Relaxed structures: In0.875Ga0.125As/AlAs0.4375Sb0.5625 on In0.625Al0.375As(001)

Each layer is strained to the substrate's lattice, and an alloy is one quasirandom cell.

Bulk AlAs0.4375Sb0.5625, strained in its (001) plane (16 Al, 7 As and 9 Sb atoms), relaxed in r2SCAN+rVV10:
32
Lattice="8.3835 0 0 0 8.3835 0 0 0 11.907" pbc="T T T"
Al 0.029 4.189 0.544
Al 0.106 0.011 0.633
Al 4.175 4.064 0.649
Al 4.074 0.118 0.737
Sb 6.316 0.039 2.174
As 2.054 0.05 2.163
Sb 6.328 4.15 2.175
Sb 2.064 4.163 2.185
Al 2.089 6.405 3.574
Al 1.988 1.999 3.694
Al 6.286 6.289 3.719
Al 6.418 2.09 3.836
As 0.069 2.076 5.243
Sb 4.148 2.081 5.233
Sb 0.053 6.3 5.239
Sb 4.13 6.304 5.238
Al 0.108 0.111 6.727
Al 0.122 4.074 6.706
Al 4.072 0.005 6.843
Al 4.058 4.187 6.819
Sb 6.319 0.033 8.23
Sb 6.318 4.156 8.234
As 2.05 0.032 8.256
As 2.05 4.157 8.256
Al 1.991 6.288 9.578
Al 2.079 2.093 9.676
Al 6.418 6.302 9.763
Al 6.288 2.077 9.863
As 0.048 2.078 11.131
As 4.132 2.068 11.12
As 0.07 6.31 11.139
Sb 4.151 6.304 11.136

A superlattice of the two layers (24 Al, 33 As, 3 Ga, 21 In and 15 Sb atoms), relaxed in r2SCAN:
96
Lattice="8.3835 0 0 0 8.3835 0 0 0 36.2882" pbc="T T T"
In -0.001 0.064 0.746
In 0.028 4.118 0.701
In 4.196 0.01 0.832
Ga 4.159 4.168 0.771
As 2.173 4.158 2.232
As 6.207 4.17 2.164
As 2.073 0.029 2.333
As 6.315 0.019 2.323
In 6.273 2.136 3.831
In 6.294 6.246 3.782
In 2.091 6.263 3.803
In 2.111 2.118 3.893
As 4.2 6.282 5.342
As 4.221 2.1 5.434
As 8.356 2.11 5.414
As 8.377 6.271 5.359
In 4.22 4.226 6.943
In 4.219 8.348 6.941
In 8.357 4.214 6.955
In 8.354 8.358 6.952
As 2.1 4.196 8.448
As 6.284 4.296 8.547
As 2.108 8.383 8.473
As 6.271 8.28 8.572
In 2.123 2.117 10.01
In 6.27 2.112 10.004
In 2.119 6.271 10.012
Ga 6.272 6.27 10.014
As 8.286 6.282 11.42
As 0.001 2.099 11.52
As 4.293 6.193 11.507
As 4.2 2.201 11.601
Ga 4.227 4.22 13.014
In 8.354 4.222 13.029
In 4.212 8.365 12.999
In 8.365 8.352 13.01
As 2.203 4.231 14.432
As 6.184 4.208 14.522
As 2.102 8.357 14.526
As 6.282 8.377 14.568
In 2.117 2.127 16.003
In 6.267 2.099 16.085
In 2.139 6.267 16.08
In 6.25 6.295 16.12
As 0.026 2.099 17.601
As 4.163 2.078 17.647
As 0.019 6.297 17.625
As 4.177 6.306 17.73
Al -0.001 4.194 18.913
Al 0.084 0.01 18.969
Al 4.099 0.034 19.049
Al 4.193 4.159 18.97
As 2.063 0.034 20.459
Sb 6.312 0.027 20.516
Sb 2.074 4.175 20.495
Sb 6.311 4.162 20.533
Al 2.083 6.408 21.889
Al 2.01 1.994 21.981
Al 6.289 6.293 22.067
Al 6.406 2.086 22.157
As 0.081 2.074 23.525
Sb 4.144 2.078 23.549
Sb 0.061 6.299 23.56
Sb 4.12 6.306 23.556
Al 0.111 0.117 25.02
Al 0.124 4.065 24.999
Al 4.053 4.185 25.125
Al 4.068 0.005 25.15
As 2.045 0.034 26.546
Sb 6.323 0.036 26.519
As 2.044 4.153 26.549
Sb 6.322 4.155 26.525
Al 1.988 6.29 27.855
Al 2.073 2.089 27.956
Al 6.425 6.304 28.046
Al 6.293 2.076 28.148
As 0.054 2.071 29.414
As 4.125 2.065 29.38
As 0.078 6.318 29.419
Sb 4.146 6.303 29.4
Al 0.042 4.19 30.71
Al 0.112 0.01 30.832
Al 4.157 4.058 30.805
Al 4.062 0.119 30.896
Sb 6.292 0.039 32.327
Sb 6.322 4.143 32.291
As 2.073 0.054 32.361
Sb 2.066 4.16 32.363
Al 6.25 6.269 33.831
Al 2.123 6.398 33.759
Al 1.993 2.008 33.894
Al 6.409 2.104 33.961
Sb 0.018 6.307 35.307
As 0.028 2.068 35.355
Sb 4.182 2.151 35.397
Sb 4.163 6.224 35.423
